Relaxed structures from a DFT study of H2O2 adsorbed on bare Ir(111)

They can include metastable forms and reference structures, such as a clean host or a free molecule. Learned potentials proposed many of the starting structures, and made any amorphous part.

A slab (H2Ir64O2), relaxed in r2SCAN+rVV10 with the first 32 atoms held:
68
Lattice="10.8437 0 0 -5.4218 9.3909 0 0 0 24" pbc="T T F"
Ir 0 1.565 5
Ir 2.711 1.565 5
Ir 5.422 1.565 5
Ir 8.133 1.565 5
Ir -1.355 3.913 5
Ir 1.355 3.913 5
Ir 4.066 3.913 5
Ir 6.777 3.913 5
Ir -2.711 6.261 5
Ir 0 6.261 5
Ir 2.711 6.261 5
Ir 5.422 6.261 5
Ir -4.066 8.608 5
Ir -1.355 8.608 5
Ir 1.355 8.608 5
Ir 4.066 8.608 5
Ir 1.355 0.783 7.213
Ir 4.066 0.783 7.213
Ir 6.777 0.783 7.213
Ir 9.488 0.783 7.213
Ir 0 3.13 7.213
Ir 2.711 3.13 7.213
Ir 5.422 3.13 7.213
Ir 8.133 3.13 7.213
Ir -1.355 5.478 7.213
Ir 1.355 5.478 7.213
Ir 4.066 5.478 7.213
Ir 6.777 5.478 7.213
Ir -2.711 7.826 7.213
Ir 0 7.826 7.213
Ir 2.711 7.826 7.213
Ir 5.422 7.826 7.213
Ir 1.358 2.347 9.393
Ir 4.072 2.344 9.391
Ir 6.785 2.347 9.393
Ir -1.35 2.354 9.413
Ir -2.701 4.691 9.409
Ir 0 4.692 9.41
Ir 2.717 4.693 9.388
Ir 5.427 4.693 9.388
Ir -4.061 7.04 9.387
Ir -1.35 7.037 9.391
Ir 1.363 7.04 9.386
Ir 4.072 7.039 9.391
Ir -5.417 9.388 9.39
Ir -2.705 9.388 9.392
Ir 0.005 9.388 9.393
Ir 2.716 9.387 9.389
Ir 0.017 1.546 11.56
Ir 8.129 1.55 11.559
Ir 2.717 1.562 11.564
Ir 5.427 1.561 11.564
Ir -1.347 3.902 11.612
Ir 1.38 3.907 11.564
Ir 4.073 3.91 11.562
Ir 6.765 3.908 11.565
Ir -2.712 6.277 11.564
Ir 0.009 6.274 11.564
Ir 2.717 6.259 11.564
Ir 5.426 6.259 11.563
Ir -4.061 8.604 11.562
Ir -1.35 8.606 11.564
Ir 1.36 8.604 11.563
Ir 4.071 8.605 11.563
O -1.454 3.902 13.825
H 0.159 4.916 13.812
H -2.159 4.552 14.005
O -0.323 4.476 14.55

A slab (H2Ir64O2), relaxed in r2SCAN+rVV10 with the first 32 atoms held:
68
Lattice="10.8437 0 0 -5.4218 9.3909 0 0 0 24" pbc="T T F"
Ir 0 1.565 5
Ir 2.711 1.565 5
Ir 5.422 1.565 5
Ir 8.133 1.565 5
Ir -1.355 3.913 5
Ir 1.355 3.913 5
Ir 4.066 3.913 5
Ir 6.777 3.913 5
Ir -2.711 6.261 5
Ir 0 6.261 5
Ir 2.711 6.261 5
Ir 5.422 6.261 5
Ir -4.066 8.608 5
Ir -1.355 8.608 5
Ir 1.355 8.608 5
Ir 4.066 8.608 5
Ir 1.355 0.783 7.213
Ir 4.066 0.783 7.213
Ir 6.777 0.783 7.213
Ir 9.488 0.783 7.213
Ir 0 3.13 7.213
Ir 2.711 3.13 7.213
Ir 5.422 3.13 7.213
Ir 8.133 3.13 7.213
Ir -1.355 5.478 7.213
Ir 1.355 5.478 7.213
Ir 4.066 5.478 7.213
Ir 6.777 5.478 7.213
Ir -2.711 7.826 7.213
Ir 0 7.826 7.213
Ir 2.711 7.826 7.213
Ir 5.422 7.826 7.213
Ir -1.347 2.346 9.393
Ir 4.069 2.346 9.394
Ir 6.783 2.344 9.391
Ir 1.359 2.351 9.409
Ir -2.705 4.693 9.387
Ir 0.011 4.689 9.411
Ir 2.709 4.689 9.411
Ir 5.427 4.692 9.389
Ir -4.06 7.039 9.39
Ir -1.351 7.041 9.385
Ir 1.361 7.037 9.395
Ir 4.073 7.041 9.387
Ir -5.416 9.386 9.387
Ir -2.705 9.388 9.389
Ir 0.006 9.388 9.391
Ir 2.716 9.388 9.393
Ir 2.726 1.547 11.561
Ir -0.004 1.551 11.562
Ir 5.428 1.561 11.565
Ir 8.137 1.562 11.565
Ir -1.371 3.906 11.564
Ir 1.366 3.907 11.612
Ir 4.091 3.909 11.561
Ir 6.783 3.911 11.562
Ir -2.705 6.257 11.562
Ir -0.002 6.275 11.566
Ir 2.723 6.271 11.562
Ir 5.426 6.259 11.562
Ir -4.062 8.605 11.563
Ir -1.351 8.604 11.561
Ir 1.361 8.607 11.566
Ir 4.073 8.606 11.563
O 1.312 3.82 13.83
H 1.296 5.725 13.818
H 0.387 3.566 14.006
O 1.419 5.083 14.555

A slab (H2Ir64O2), relaxed in r2SCAN+rVV10 with the first 32 atoms held:
68
Lattice="10.8437 0 0 -5.4218 9.3909 0 0 0 24" pbc="T T F"
Ir 0 1.565 5
Ir 2.711 1.565 5
Ir 5.422 1.565 5
Ir 8.133 1.565 5
Ir -1.355 3.913 5
Ir 1.355 3.913 5
Ir 4.066 3.913 5
Ir 6.777 3.913 5
Ir -2.711 6.261 5
Ir 0 6.261 5
Ir 2.711 6.261 5
Ir 5.422 6.261 5
Ir -4.066 8.608 5
Ir -1.355 8.608 5
Ir 1.355 8.608 5
Ir 4.066 8.608 5
Ir 1.355 0.783 7.213
Ir 4.066 0.783 7.213
Ir 6.777 0.783 7.213
Ir 9.488 0.783 7.213
Ir 0 3.13 7.213
Ir 2.711 3.13 7.213
Ir 5.422 3.13 7.213
Ir 8.133 3.13 7.213
Ir -1.355 5.478 7.213
Ir 1.355 5.478 7.213
Ir 4.066 5.478 7.213
Ir 6.777 5.478 7.213
Ir -2.711 7.826 7.213
Ir 0 7.826 7.213
Ir 2.711 7.826 7.213
Ir 5.422 7.826 7.213
Ir -1.345 2.343 9.377
Ir 1.37 2.339 9.403
Ir 4.062 2.335 9.405
Ir 6.779 2.342 9.377
Ir -2.705 4.711 9.409
Ir 0.004 4.695 9.395
Ir 2.717 4.69 9.387
Ir 5.425 4.694 9.388
Ir -4.054 7.047 9.415
Ir -1.35 7.047 9.412
Ir 1.366 7.039 9.377
Ir 4.072 7.039 9.384
Ir -5.408 9.386 9.397
Ir -2.707 9.387 9.359
Ir -0.001 9.383 9.393
Ir 2.716 9.387 9.393
Ir -0.035 1.583 11.557
Ir 2.716 1.581 11.647
Ir 5.463 1.579 11.556
Ir 8.134 1.565 11.559
Ir -1.347 3.897 11.562
Ir 1.366 3.912 11.564
Ir 4.064 3.906 11.56
Ir 6.772 3.901 11.556
Ir -2.705 6.22 11.606
Ir 0.032 6.251 11.562
Ir 2.716 6.258 11.562
Ir 5.405 6.254 11.559
Ir -4.107 8.609 11.623
Ir -1.306 8.605 11.62
Ir 1.361 8.602 11.562
Ir 4.069 8.599 11.558
O -2.708 9.324 12.911
O -2.68 6.409 13.85
H -2.742 7.365 14.015
H -1.774 6.162 14.091

A slab (H2Ir64O2), relaxed in r2SCAN+rVV10 with the first 32 atoms held:
68
Lattice="10.8437 0 0 -5.4218 9.3909 0 0 0 24" pbc="T T F"
Ir 0 1.565 5
Ir 2.711 1.565 5
Ir 5.422 1.565 5
Ir 8.133 1.565 5
Ir -1.355 3.913 5
Ir 1.355 3.913 5
Ir 4.066 3.913 5
Ir 6.777 3.913 5
Ir -2.711 6.261 5
Ir 0 6.261 5
Ir 2.711 6.261 5
Ir 5.422 6.261 5
Ir -4.066 8.608 5
Ir -1.355 8.608 5
Ir 1.355 8.608 5
Ir 4.066 8.608 5
Ir 1.355 0.783 7.213
Ir 4.066 0.783 7.213
Ir 6.777 0.783 7.213
Ir 9.488 0.783 7.213
Ir 0 3.13 7.213
Ir 2.711 3.13 7.213
Ir 5.422 3.13 7.213
Ir 8.133 3.13 7.213
Ir -1.355 5.478 7.213
Ir 1.355 5.478 7.213
Ir 4.066 5.478 7.213
Ir 6.777 5.478 7.213
Ir -2.711 7.826 7.213
Ir 0 7.826 7.213
Ir 2.711 7.826 7.213
Ir 5.422 7.826 7.213
Ir -1.348 2.349 9.379
Ir 1.362 2.344 9.395
Ir 4.074 2.345 9.382
Ir 6.779 2.347 9.387
Ir -2.701 4.701 9.399
Ir 0.007 4.704 9.398
Ir 2.718 4.691 9.385
Ir 5.428 4.689 9.381
Ir -4.054 7.041 9.415
Ir -1.355 7.043 9.36
Ir 1.352 7.033 9.398
Ir 4.073 7.04 9.394
Ir -5.4 9.378 9.405
Ir -2.703 9.381 9.414
Ir 0 9.379 9.399
Ir 2.714 9.384 9.379
Ir -0.008 1.579 11.559
Ir 2.722 1.586 11.559
Ir 5.421 1.562 11.559
Ir 8.134 1.564 11.559
Ir -1.351 3.871 11.556
Ir 1.363 3.915 11.564
Ir 4.073 3.909 11.563
Ir 6.779 3.916 11.559
Ir -2.727 6.222 11.628
Ir 0.03 6.244 11.645
Ir 5.409 6.24 11.559
Ir 2.713 6.253 11.565
Ir -4.101 8.629 11.606
Ir -1.33 8.642 11.628
Ir 1.394 8.625 11.555
Ir 4.051 8.608 11.56
O -1.381 7.058 12.902
O -3.989 8.549 13.853
H -3.05 8.702 14.045
H -4.144 7.612 14.052

A slab (H2Ir64O2), relaxed in rev-vdW-DF2 with the first 32 atoms held:
68
Lattice="10.9141 0 0 -5.4571 9.4519 0 0 0 24.156" pbc="T T F"
Ir 0 1.575 5.033
Ir 2.729 1.575 5.033
Ir 5.457 1.575 5.033
Ir 8.186 1.575 5.033
Ir -1.364 3.938 5.033
Ir 1.364 3.938 5.033
Ir 4.092 3.938 5.033
Ir 6.821 3.938 5.033
Ir -2.729 6.302 5.033
Ir 0 6.302 5.033
Ir 2.729 6.302 5.033
Ir 5.457 6.302 5.033
Ir -4.092 8.664 5.033
Ir -1.364 8.664 5.033
Ir 1.364 8.664 5.033
Ir 4.092 8.664 5.033
Ir 1.364 0.788 7.26
Ir 4.092 0.788 7.26
Ir 6.821 0.788 7.26
Ir 9.55 0.788 7.26
Ir 0 3.15 7.26
Ir 2.729 3.15 7.26
Ir 5.457 3.15 7.26
Ir 8.186 3.15 7.26
Ir -1.364 5.514 7.26
Ir 1.364 5.514 7.26
Ir 4.092 5.514 7.26
Ir 6.821 5.514 7.26
Ir -2.729 7.877 7.26
Ir 0 7.877 7.26
Ir 2.729 7.877 7.26
Ir 5.457 7.877 7.26
Ir 2.733 4.724 9.449
Ir 5.461 4.724 9.449
Ir -4.089 7.086 9.448
Ir 1.371 7.086 9.448
Ir -1.36 2.37 9.473
Ir 1.367 2.362 9.453
Ir 4.097 2.36 9.452
Ir 6.827 2.362 9.453
Ir -2.719 4.721 9.468
Ir -0.001 4.722 9.469
Ir -1.36 7.084 9.452
Ir 4.098 7.085 9.452
Ir -5.453 9.45 9.45
Ir -2.724 9.45 9.453
Ir 0.004 9.449 9.453
Ir 2.733 9.449 9.45
Ir 0.015 1.556 11.636
Ir 2.734 1.573 11.64
Ir 5.46 1.572 11.639
Ir 8.181 1.56 11.634
Ir 1.386 3.934 11.64
Ir 4.098 3.936 11.637
Ir 6.808 3.934 11.64
Ir -2.732 6.318 11.639
Ir 0.008 6.314 11.639
Ir 2.734 6.3 11.639
Ir 5.46 6.3 11.638
Ir -4.089 8.661 11.638
Ir -1.36 8.662 11.64
Ir 1.367 8.661 11.638
Ir 4.096 8.662 11.638
Ir -1.357 3.928 11.684
O -1.476 3.927 13.917
H 0.15 4.962 13.908
H -2.196 4.584 14.081
O -0.347 4.534 14.66

A slab (H2Ir64O2), relaxed in vdW-DF2 with the first 32 atoms held:
68
Lattice="11.2731 0 0 -5.6365 9.7628 0 0 0 24.9504" pbc="T T F"
Ir 0 1.627 5.198
Ir 2.818 1.627 5.198
Ir 5.637 1.627 5.198
Ir 8.455 1.627 5.198
Ir -1.409 4.068 5.198
Ir 1.409 4.068 5.198
Ir 4.227 4.068 5.198
Ir 7.045 4.068 5.198
Ir -2.818 6.509 5.198
Ir 0 6.509 5.198
Ir 2.818 6.509 5.198
Ir 5.637 6.509 5.198
Ir -4.227 8.949 5.198
Ir -1.409 8.949 5.198
Ir 1.409 8.949 5.198
Ir 4.227 8.949 5.198
Ir 1.409 0.814 7.499
Ir 4.227 0.814 7.499
Ir 7.045 0.814 7.499
Ir 9.864 0.814 7.499
Ir 0 3.254 7.499
Ir 2.818 3.254 7.499
Ir 5.637 3.254 7.499
Ir 8.455 3.254 7.499
Ir -1.409 5.695 7.499
Ir 1.409 5.695 7.499
Ir 4.227 5.695 7.499
Ir 7.045 5.695 7.499
Ir -2.818 8.136 7.499
Ir 0 8.136 7.499
Ir 2.818 8.136 7.499
Ir 5.637 8.136 7.499
Ir 0.001 -0.001 9.755
Ir 2.82 0 9.759
Ir 5.637 -0.001 9.759
Ir 8.456 -0.001 9.756
Ir 1.407 2.442 9.76
Ir 4.228 2.438 9.758
Ir 7.049 2.441 9.759
Ir -1.408 2.452 9.783
Ir -2.811 4.877 9.779
Ir -0.005 4.879 9.777
Ir 2.819 4.881 9.754
Ir 5.638 4.881 9.754
Ir -4.226 7.321 9.754
Ir -1.409 7.318 9.757
Ir 1.412 7.321 9.753
Ir 4.229 7.32 9.757
Ir 0.016 1.605 12.016
Ir 2.821 1.626 12.022
Ir 5.638 1.625 12.021
Ir 8.446 1.608 12.016
Ir 1.432 4.065 12.02
Ir 4.229 4.067 12.019
Ir 7.024 4.065 12.021
Ir -2.825 6.53 12.019
Ir 0.008 6.523 12.02
Ir 2.82 6.508 12.021
Ir 5.637 6.508 12.02
Ir -4.226 8.946 12.02
Ir -1.406 8.948 12.021
Ir 1.41 8.945 12.02
Ir 4.228 8.947 12.02
Ir -1.405 4.059 12.069
O -1.551 3.954 14.392
H -2.353 4.471 14.62
H 0.011 5.145 14.577
O -0.513 4.703 15.286

A slab (H2Ir64O2), relaxed in RPBE with the first 32 atoms held:
68
Lattice="10.9911 0 0 -5.4956 9.5186 0 0 0 24.3264" pbc="T T F"
Ir 0 1.586 5.068
Ir 2.748 1.586 5.068
Ir 5.496 1.586 5.068
Ir 8.244 1.586 5.068
Ir -1.373 3.966 5.068
Ir 1.373 3.966 5.068
Ir 4.121 3.966 5.068
Ir 6.869 3.966 5.068
Ir -2.748 6.346 5.068
Ir 0 6.346 5.068
Ir 2.748 6.346 5.068
Ir 5.496 6.346 5.068
Ir -4.121 8.725 5.068
Ir -1.373 8.725 5.068
Ir 1.373 8.725 5.068
Ir 4.121 8.725 5.068
Ir 1.373 0.794 7.311
Ir 4.121 0.794 7.311
Ir 6.869 0.794 7.311
Ir 9.617 0.794 7.311
Ir 0 3.173 7.311
Ir 2.748 3.173 7.311
Ir 5.496 3.173 7.311
Ir 8.244 3.173 7.311
Ir -1.373 5.553 7.311
Ir 1.373 5.553 7.311
Ir 4.121 5.553 7.311
Ir 6.869 5.553 7.311
Ir -2.748 7.932 7.311
Ir 0 7.932 7.311
Ir 2.748 7.932 7.311
Ir 5.496 7.932 7.311
Ir -1.37 2.385 9.535
Ir 1.377 2.378 9.516
Ir 4.126 2.376 9.516
Ir 6.876 2.378 9.517
Ir -2.738 4.754 9.532
Ir -0.001 4.755 9.533
Ir 2.753 4.757 9.512
Ir 5.5 4.757 9.513
Ir -4.117 7.136 9.513
Ir -1.369 7.134 9.516
Ir 1.38 7.136 9.512
Ir 4.127 7.135 9.516
Ir -5.491 9.516 9.514
Ir -2.743 9.516 9.516
Ir 0.004 9.516 9.517
Ir 2.752 9.515 9.514
Ir 0.014 1.57 11.713
Ir 2.753 1.585 11.718
Ir 5.499 1.583 11.717
Ir 8.239 1.573 11.712
Ir 1.394 3.962 11.718
Ir 4.126 3.964 11.716
Ir 6.858 3.962 11.717
Ir 2.753 6.344 11.717
Ir 5.499 6.344 11.716
Ir -2.75 6.36 11.716
Ir 0.008 6.356 11.717
Ir -4.118 8.722 11.716
Ir -1.369 8.724 11.718
Ir 1.377 8.722 11.717
Ir 4.125 8.723 11.716
Ir -1.367 3.959 11.765
O -1.498 3.93 14.156
H 0.175 4.872 14.181
H -2.196 4.609 14.285
O -0.379 4.529 14.925

A slab (H2Ir64O2), relaxed in rev-vdW-DF2 with the first 32 atoms held:
68
Lattice="10.9141 0 0 -5.4571 9.4519 0 0 0 24.156" pbc="T T F"
Ir 0 1.575 5.033
Ir 2.729 1.575 5.033
Ir 5.457 1.575 5.033
Ir 8.186 1.575 5.033
Ir -1.364 3.938 5.033
Ir 1.364 3.938 5.033
Ir 4.092 3.938 5.033
Ir 6.821 3.938 5.033
Ir -2.729 6.302 5.033
Ir 0 6.302 5.033
Ir 2.729 6.302 5.033
Ir 5.457 6.302 5.033
Ir -4.092 8.664 5.033
Ir -1.364 8.664 5.033
Ir 1.364 8.664 5.033
Ir 4.092 8.664 5.033
Ir 1.364 0.788 7.26
Ir 4.092 0.788 7.26
Ir 6.821 0.788 7.26
Ir 9.55 0.788 7.26
Ir 0 3.15 7.26
Ir 2.729 3.15 7.26
Ir 5.457 3.15 7.26
Ir 8.186 3.15 7.26
Ir -1.364 5.514 7.26
Ir 1.364 5.514 7.26
Ir 4.092 5.514 7.26
Ir 6.821 5.514 7.26
Ir -2.729 7.877 7.26
Ir 0 7.877 7.26
Ir 2.729 7.877 7.26
Ir 5.457 7.877 7.26
Ir -1.354 2.359 9.438
Ir 6.823 2.357 9.438
Ir 2.734 4.721 9.448
Ir 5.46 4.725 9.448
Ir 1.375 7.085 9.439
Ir 4.098 7.085 9.445
Ir -2.725 9.449 9.42
Ir 1.379 2.354 9.464
Ir 4.089 2.351 9.466
Ir -2.723 4.742 9.468
Ir 0.005 4.725 9.455
Ir -4.08 7.093 9.476
Ir -1.36 7.093 9.474
Ir -5.443 9.447 9.458
Ir -0.001 9.444 9.455
Ir 2.733 9.448 9.453
Ir -0.035 1.593 11.633
Ir 5.499 1.589 11.632
Ir 8.187 1.574 11.634
Ir -1.355 3.923 11.637
Ir 1.375 3.938 11.639
Ir 4.092 3.932 11.635
Ir 6.816 3.926 11.63
Ir 0.032 6.292 11.638
Ir 2.734 6.298 11.638
Ir 5.441 6.294 11.633
Ir 1.371 8.657 11.637
Ir 4.095 8.655 11.634
Ir 2.734 1.596 11.719
Ir -2.722 6.259 11.68
Ir -4.137 8.662 11.695
Ir -1.312 8.659 11.692
O -2.727 9.385 12.99
O -2.7 6.448 13.959
H -2.764 7.416 14.117
H -1.781 6.205 14.196

A slab (H2Ir64O2), relaxed in vdW-DF2 with the first 32 atoms held:
68
Lattice="11.2731 0 0 -5.6365 9.7628 0 0 0 24.9504" pbc="T T F"
Ir 0 1.627 5.198
Ir 2.818 1.627 5.198
Ir 5.637 1.627 5.198
Ir 8.455 1.627 5.198
Ir -1.409 4.068 5.198
Ir 1.409 4.068 5.198
Ir 4.227 4.068 5.198
Ir 7.045 4.068 5.198
Ir -2.818 6.509 5.198
Ir 0 6.509 5.198
Ir 2.818 6.509 5.198
Ir 5.637 6.509 5.198
Ir -4.227 8.949 5.198
Ir -1.409 8.949 5.198
Ir 1.409 8.949 5.198
Ir 4.227 8.949 5.198
Ir 1.409 0.814 7.499
Ir 4.227 0.814 7.499
Ir 7.045 0.814 7.499
Ir 9.864 0.814 7.499
Ir 0 3.254 7.499
Ir 2.818 3.254 7.499
Ir 5.637 3.254 7.499
Ir 8.455 3.254 7.499
Ir -1.409 5.695 7.499
Ir 1.409 5.695 7.499
Ir 4.227 5.695 7.499
Ir 7.045 5.695 7.499
Ir -2.818 8.136 7.499
Ir 0 8.136 7.499
Ir 2.818 8.136 7.499
Ir 5.637 8.136 7.499
Ir -1.403 2.438 9.74
Ir 7.043 2.437 9.739
Ir 2.821 4.878 9.75
Ir 1.417 7.319 9.742
Ir 4.228 7.319 9.746
Ir -2.818 9.762 9.726
Ir 1.421 2.431 9.771
Ir 4.219 2.426 9.774
Ir -2.817 4.902 9.774
Ir 0.002 4.883 9.762
Ir 5.635 4.883 9.755
Ir -4.216 7.333 9.782
Ir -1.408 7.331 9.78
Ir -5.623 9.761 9.765
Ir -0.007 9.755 9.762
Ir 2.82 9.761 9.759
Ir 5.684 1.648 12.014
Ir 8.452 1.629 12.014
Ir -0.05 1.653 12.015
Ir -1.404 4.053 12.016
Ir 1.42 4.068 12.02
Ir 4.222 4.061 12.017
Ir 7.036 4.056 12.009
Ir 0.031 6.503 12.017
Ir 2.82 6.508 12.018
Ir 5.616 6.508 12.012
Ir 1.413 8.944 12.018
Ir 4.228 8.94 12.014
Ir 2.82 1.69 12.129
Ir -2.814 6.455 12.057
Ir -4.31 8.931 12.099
Ir -1.325 8.93 12.091
O -2.821 9.703 13.334
O -2.818 6.655 14.503
H -2.844 7.615 14.68
H -1.931 6.364 14.779

A slab (H2Ir64O2), relaxed in RPBE with the first 32 atoms held:
68
Lattice="10.9911 0 0 -5.4956 9.5186 0 0 0 24.3264" pbc="T T F"
Ir 0 1.586 5.068
Ir 2.748 1.586 5.068
Ir 5.496 1.586 5.068
Ir 8.244 1.586 5.068
Ir -1.373 3.966 5.068
Ir 1.373 3.966 5.068
Ir 4.121 3.966 5.068
Ir 6.869 3.966 5.068
Ir -2.748 6.346 5.068
Ir 0 6.346 5.068
Ir 2.748 6.346 5.068
Ir 5.496 6.346 5.068
Ir -4.121 8.725 5.068
Ir -1.373 8.725 5.068
Ir 1.373 8.725 5.068
Ir 4.121 8.725 5.068
Ir 1.373 0.794 7.311
Ir 4.121 0.794 7.311
Ir 6.869 0.794 7.311
Ir 9.617 0.794 7.311
Ir 0 3.173 7.311
Ir 2.748 3.173 7.311
Ir 5.496 3.173 7.311
Ir 8.244 3.173 7.311
Ir -1.373 5.553 7.311
Ir 1.373 5.553 7.311
Ir 4.121 5.553 7.311
Ir 6.869 5.553 7.311
Ir -2.748 7.932 7.311
Ir 0 7.932 7.311
Ir 2.748 7.932 7.311
Ir 5.496 7.932 7.311
Ir -1.364 2.374 9.501
Ir 1.387 2.371 9.527
Ir 4.117 2.367 9.529
Ir 6.87 2.373 9.501
Ir -2.743 4.773 9.528
Ir 0.004 4.759 9.518
Ir 2.753 4.755 9.511
Ir 5.497 4.759 9.512
Ir -4.109 7.144 9.541
Ir -1.371 7.144 9.539
Ir 1.383 7.135 9.503
Ir 4.126 7.135 9.509
Ir -5.482 9.514 9.523
Ir -2.745 9.516 9.483
Ir -0.003 9.511 9.52
Ir 2.752 9.514 9.517
Ir -0.04 1.607 11.711
Ir 5.539 1.602 11.71
Ir 8.243 1.586 11.713
Ir -1.367 3.952 11.713
Ir 1.384 3.967 11.717
Ir 4.119 3.961 11.714
Ir 6.863 3.955 11.707
Ir 0.028 6.339 11.716
Ir 2.752 6.343 11.716
Ir 5.48 6.342 11.711
Ir 1.378 8.719 11.716
Ir 4.123 8.716 11.713
Ir 2.752 1.613 11.799
Ir -2.743 6.298 11.76
Ir -4.162 8.722 11.781
Ir -1.328 8.72 11.779
O -2.748 9.479 13.079
O -2.727 6.418 14.182
H -1.802 6.182 14.378
H -2.779 7.379 14.35
